Relaxed structures: I-42d CuPN2(110) on P63/mmc WSe2(0001)

3 cells of CuPN2(110) on 8 of WSe2(0001), with [1-10] along [11-20]; the film is strained by +4.9% and −0.6% in the plane and −0.8% along its normal. The learned potential PET-MAD placed the film on the substrate, for up to three pairs of terminations. DFT then relaxed up to 6 Å on each side of the interface, with the rest of the substrate held and the rest of the film rigid, and the same atoms of each slab alone.

The interface (36 Cu, 72 N, 36 P, 64 Se and 32 W atoms), relaxed in r2SCAN+rVV10:
240
Lattice="-6.5986 0 0 3.2993 -11.4292 0 0 0 57.6" pbc="T T F"
Se -1.643 -10.484 6.963
Se 1.656 -10.484 6.963
Se -3.293 -7.626 6.963
Se 0.006 -7.626 6.963
Se -4.942 -4.769 6.963
Se -1.643 -4.769 6.963
Se -3.293 -1.912 6.963
Se 0.006 -1.912 6.963
W -3.296 -9.531 8.626
W 0.004 -9.531 8.626
W -1.646 -6.674 8.626
W 1.653 -6.674 8.626
W -3.296 -3.817 8.626
W 0.004 -3.817 8.626
W -4.945 -0.959 8.626
W -1.646 -0.959 8.626
Se -1.646 -10.484 10.287
Se 1.654 -10.484 10.287
Se -3.296 -7.627 10.287
Se 0.004 -7.627 10.287
Se -4.945 -4.769 10.287
Se -1.646 -4.769 10.287
Se -3.296 -1.912 10.287
Se 0.004 -1.912 10.287
Se -3.299 -9.524 13.603
Se 0 -9.524 13.603
Se -1.65 -6.667 13.603
Se 1.65 -6.667 13.603
Se -3.299 -3.81 13.603
Se 0 -3.81 13.603
Se -4.949 -0.952 13.603
Se -1.65 -0.952 13.603
W -1.65 -10.477 15.269
W 1.65 -10.477 15.269
W -3.299 -7.619 15.269
W 0 -7.619 15.269
W -4.949 -4.762 15.269
W -1.65 -4.762 15.269
W -3.299 -1.905 15.269
W 0 -1.905 15.269
Se -3.299 -9.524 16.935
Se 0 -9.524 16.935
Se -1.65 -6.667 16.935
Se 1.65 -6.667 16.935
Se -3.299 -3.81 16.935
Se 0 -3.81 16.935
Se -4.949 -0.952 16.935
Se -1.65 -0.952 16.935
Se -1.65 -10.477 20.145
Se 1.65 -10.477 20.145
Se -3.299 -7.619 20.145
Se 0 -7.619 20.145
Se -4.949 -4.762 20.145
Se -1.65 -4.762 20.145
Se -3.299 -1.905 20.145
Se 0 -1.905 20.145
W -3.299 -9.524 21.811
W 0 -9.524 21.811
W -1.65 -6.667 21.811
W 1.65 -6.667 21.811
W -3.299 -3.81 21.811
W 0 -3.81 21.811
W -4.949 -0.952 21.811
W -1.65 -0.952 21.811
Se -1.65 -10.477 23.477
Se 1.65 -10.477 23.477
Se -3.299 -7.619 23.477
Se 0 -7.619 23.477
Se -4.949 -4.762 23.477
Se -1.65 -4.762 23.477
Se -3.299 -1.905 23.477
Se 0 -1.905 23.477
Se -3.302 -9.543 26.712
Se -0.015 -9.535 26.729
Se 1.641 -6.656 26.721
Se -1.643 -6.645 26.731
Se -3.303 -3.809 26.772
Se -0.012 -3.803 26.776
Se -4.954 -0.972 26.767
Se -1.655 -0.975 26.76
W -1.662 -10.482 28.408
W 1.643 -10.477 28.388
W -3.297 -7.628 28.364
W -0.004 -7.627 28.387
W -4.959 -4.767 28.422
W -1.655 -4.764 28.441
W -3.304 -1.907 28.444
W -0.006 -1.904 28.445
Se -3.32 -9.51 30.041
Se 1.667 -6.7 30.028
Se -0.004 -9.537 30.071
Se -1.66 -6.698 30.066
Se -3.32 -3.828 30.099
Se -0.002 -3.811 30.129
Se -4.952 -0.936 30.105
Se -1.655 -0.921 30.094
Cu -0.242 -10.359 32.646
Cu -0.244 -2.966 32.667
N -2.147 -10.119 32.765
N 1.105 -6.267 32.797
N -2.143 -2.552 32.754
Cu -3.605 -6.671 32.9
N 1.648 -10.008 33.384
N -1.692 -6.215 33.43
N -4.967 -2.422 33.385
P -3.411 -10.612 33.524
P -3.42 -3.003 33.524
P -0.15 -6.797 33.558
N -0.158 -8.229 34.392
N -3.467 -4.401 34.42
N -0.161 -0.609 34.369
Cu -2.106 -9.109 34.546
Cu -2.126 -1.457 34.486
Cu 1.155 -5.265 34.576
P 1.258 -9.073 34.69
P -2.059 -5.248 34.721
P -5.349 -1.459 34.675
N -4.041 -8.113 34.988
N -0.752 -4.303 34.998
N -4.041 -0.512 34.982
N 0.922 -10.05 35.991
N -2.385 -6.228 36.022
N -5.687 -2.416 35.992
P -0.441 -10.97 36.249
Cu 2.891 -10.962 36.252
P -3.743 -7.151 36.269
Cu -0.413 -7.145 36.263
Cu -3.718 -3.332 36.271
P -0.446 -3.33 36.262
N -1.781 -10.004 36.496
N 1.513 -6.194 36.507
N -1.786 -2.375 36.5
N -3.43 -8.11 37.577
N -0.128 -4.286 37.578
N -3.428 -0.481 37.574
Cu 1.204 -9.1 37.806
P -2.085 -9.047 37.814
Cu -2.09 -5.28 37.821
P 1.21 -5.229 37.818
Cu -5.385 -1.476 37.805
P -2.087 -1.422 37.814
N -0.732 -8.124 38.084
N -4.032 -4.314 38.084
N -0.732 -0.504 38.084
N -2.385 -10.025 39.105
N 0.915 -6.215 39.105
N -2.385 -2.406 39.105
Cu -0.447 -10.975 39.38
P 2.859 -10.946 39.373
Cu -3.746 -7.165 39.38
P -0.44 -7.136 39.373
Cu -0.447 -3.356 39.38
P -3.739 -3.326 39.373
N 1.512 -10.009 39.632
N -1.787 -6.199 39.632
N -5.086 -2.389 39.632
N -0.133 -8.102 40.676
N -3.432 -4.292 40.676
N -0.133 -0.482 40.676
Cu -2.086 -9.07 40.928
P 1.211 -9.042 40.934
Cu 1.213 -5.26 40.928
P -2.088 -5.232 40.934
Cu -2.086 -1.451 40.928
P -5.387 -1.422 40.934
N -4.032 -8.124 41.206
N -0.732 -4.314 41.206
N -4.032 -0.504 41.206
N 0.915 -10.025 42.226
N -2.385 -6.215 42.226
N -5.684 -2.406 42.226
Cu 2.852 -10.975 42.502
P -0.44 -10.946 42.495
Cu -0.447 -7.165 42.502
P -3.739 -7.136 42.495
Cu -3.746 -3.356 42.502
P -0.44 -3.326 42.495
N -1.787 -10.009 42.754
N 1.512 -6.199 42.754
N -1.787 -2.389 42.754
N -3.432 -8.102 43.798
N -0.132 -4.292 43.798
N -3.432 -0.482 43.798
Cu 1.213 -9.07 44.049
Cu -2.086 -5.26 44.049
Cu -5.385 -1.451 44.049
P -2.088 -9.042 44.056
P 1.211 -5.232 44.056
P -2.088 -1.422 44.056
N -0.732 -8.124 44.327
N -4.032 -4.314 44.327
N -0.732 -0.504 44.327
N -2.385 -10.025 45.348
N 0.915 -6.215 45.348
N -2.385 -2.406 45.348
Cu -0.447 -10.975 45.623
P 2.859 -10.946 45.617
Cu -3.746 -7.165 45.623
P -0.44 -7.136 45.617
Cu -0.447 -3.356 45.623
P -3.739 -3.326 45.617
N 1.511 -10.014 45.854
N -1.788 -6.205 45.854
N -5.088 -2.395 45.854
N -0.131 -8.093 46.931
N -3.431 -4.284 46.931
N -0.131 -0.474 46.931
Cu -2.071 -9.07 47.183
P 1.212 -9.048 47.161
Cu 1.228 -5.26 47.183
P -2.088 -5.238 47.161
Cu -2.071 -1.45 47.183
P -5.387 -1.428 47.161
N -4.022 -8.133 47.404
N -0.723 -4.323 47.404
N -4.022 -0.513 47.404
N 0.912 -10.006 48.453
N -2.388 -6.196 48.453
N -5.687 -2.386 48.453
P -0.409 -10.972 48.721
P -3.709 -7.162 48.721
P -0.409 -3.353 48.721
Cu 2.794 -11.008 48.866
Cu -0.505 -7.198 48.866
Cu -3.805 -3.389 48.866
N -1.825 -10.127 49.003
N 1.474 -6.317 49.003
N -1.825 -2.507 49.003
P -1.802 -8.733 49.898
P -5.101 -4.923 49.898
P -1.802 -1.113 49.898
N -3.34 -8.135 49.995
N -0.041 -4.325 49.995
N -3.34 -0.515 49.995
Cu 1.289 -8.671 50.351
Cu -2.01 -4.861 50.351
Cu -5.31 -1.052 50.351
N -0.56 -8.227 50.665
N -3.859 -4.417 50.665
N -0.56 -0.608 50.665

The strained slab of I-42d CuPN2(110) alone (36 Cu, 72 N and 36 P atoms), relaxed in r2SCAN+rVV10:
144
Lattice="-6.5986 0 0 3.2993 -11.4292 0 0 0 32" pbc="T T F"
N -2.18 -10.136 6.991
N 1.119 -6.326 6.991
N -2.18 -2.517 6.991
Cu -0.31 -10.505 7.236
Cu -3.61 -6.695 7.236
Cu -0.311 -2.886 7.236
N 1.622 -10.024 7.687
N -1.678 -6.214 7.687
N -4.977 -2.405 7.687
P -3.429 -10.611 7.793
P -0.129 -6.801 7.793
P -3.429 -2.992 7.793
N -0.152 -8.2 8.692
N -3.452 -4.39 8.692
N -0.152 -0.581 8.692
Cu -2.113 -9.086 8.782
Cu 1.186 -5.276 8.783
Cu -2.114 -1.466 8.782
P 1.254 -9.065 8.982
P -2.046 -5.256 8.982
P -5.345 -1.446 8.982
N -4.031 -8.12 9.273
N -0.731 -4.311 9.273
N -4.031 -0.501 9.273
N 0.924 -10.035 10.29
N -2.376 -6.225 10.29
N -5.675 -2.415 10.29
P -0.432 -10.957 10.547
P -3.732 -7.147 10.547
P -0.432 -3.337 10.547
Cu 2.898 -10.958 10.552
Cu -0.401 -7.148 10.552
Cu -3.7 -3.339 10.552
N -1.774 -9.999 10.781
N 1.526 -6.189 10.781
N -1.774 -2.38 10.781
N -3.417 -8.101 11.86
N -0.118 -4.291 11.86
N -3.417 -0.481 11.86
Cu 1.222 -9.093 12.096
P -2.075 -9.042 12.096
Cu -2.077 -5.283 12.096
P 1.224 -5.233 12.096
Cu -5.377 -1.473 12.096
P -2.075 -1.423 12.096
N -0.721 -8.123 12.367
N -4.021 -4.313 12.367
N -0.721 -0.503 12.367
N -2.374 -10.024 13.388
N 0.926 -6.214 13.388
N -2.374 -2.405 13.388
Cu -0.436 -10.974 13.664
P 2.87 -10.945 13.657
Cu -3.735 -7.164 13.664
P -0.429 -7.135 13.657
Cu -0.436 -3.354 13.664
P -3.728 -3.325 13.657
N 1.523 -10.008 13.916
N -1.776 -6.198 13.916
N -5.075 -2.388 13.916
N -0.121 -8.101 14.96
N -3.421 -4.291 14.96
N -0.121 -0.481 14.96
Cu -2.075 -9.069 15.211
P 1.222 -9.041 15.218
Cu 1.224 -5.259 15.211
P -2.077 -5.231 15.218
P -5.376 -1.421 15.218
Cu -2.075 -1.45 15.211
N -4.021 -8.123 15.489
N -0.721 -4.313 15.489
N -4.021 -0.503 15.489
N 0.926 -10.024 16.509
N -2.374 -6.214 16.509
N -5.673 -2.405 16.509
Cu 2.863 -10.974 16.785
P -0.429 -10.945 16.779
Cu -0.436 -7.164 16.785
P -3.728 -7.135 16.779
Cu -3.735 -3.354 16.785
P -0.429 -3.325 16.779
N -1.776 -10.008 17.037
N 1.523 -6.198 17.037
N -1.776 -2.388 17.037
N -3.421 -8.101 18.081
N -0.121 -4.291 18.081
N -3.421 -0.481 18.081
Cu 1.224 -9.069 18.333
P -2.077 -9.041 18.339
Cu -2.075 -5.259 18.333
P 1.222 -5.231 18.339
Cu -5.374 -1.45 18.333
P -2.077 -1.421 18.339
N -0.721 -8.123 18.61
N -4.021 -4.313 18.61
N -0.721 -0.503 18.61
N -2.374 -10.024 19.631
N 0.926 -6.214 19.631
N -2.374 -2.405 19.631
Cu -0.436 -10.974 19.907
P 2.87 -10.945 19.9
Cu -3.735 -7.164 19.907
P -0.429 -7.135 19.9
Cu -0.436 -3.354 19.907
P -3.728 -3.325 19.9
N 1.522 -10.013 20.137
N -1.777 -6.204 20.137
N -5.077 -2.394 20.137
N -0.12 -8.092 21.214
N -3.42 -4.282 21.214
N -0.12 -0.473 21.214
P 1.223 -9.047 21.445
P -2.077 -5.237 21.445
P -5.376 -1.427 21.445
Cu -2.06 -9.069 21.467
Cu 1.239 -5.259 21.467
Cu -2.06 -1.449 21.467
N -4.011 -8.132 21.688
N -0.712 -4.322 21.688
N -4.011 -0.512 21.688
N 0.923 -10.005 22.736
N -2.377 -6.195 22.736
N -5.676 -2.385 22.736
P -0.398 -10.971 23.004
P -3.698 -7.161 23.004
P -0.398 -3.352 23.004
Cu 2.805 -11.007 23.149
Cu -0.494 -7.197 23.149
Cu -3.794 -3.388 23.149
N -1.814 -10.126 23.287
N 1.485 -6.316 23.287
N -1.814 -2.506 23.287
P -1.791 -8.732 24.181
P -5.09 -4.922 24.181
P -1.791 -1.112 24.181
N -3.329 -8.133 24.279
N -0.03 -4.324 24.279
N -3.329 -0.514 24.279
Cu 1.3 -8.67 24.634
Cu -2 -4.86 24.634
Cu -5.299 -1.05 24.634
N -0.549 -8.226 24.948
N -3.848 -4.416 24.948
N -0.549 -0.607 24.948
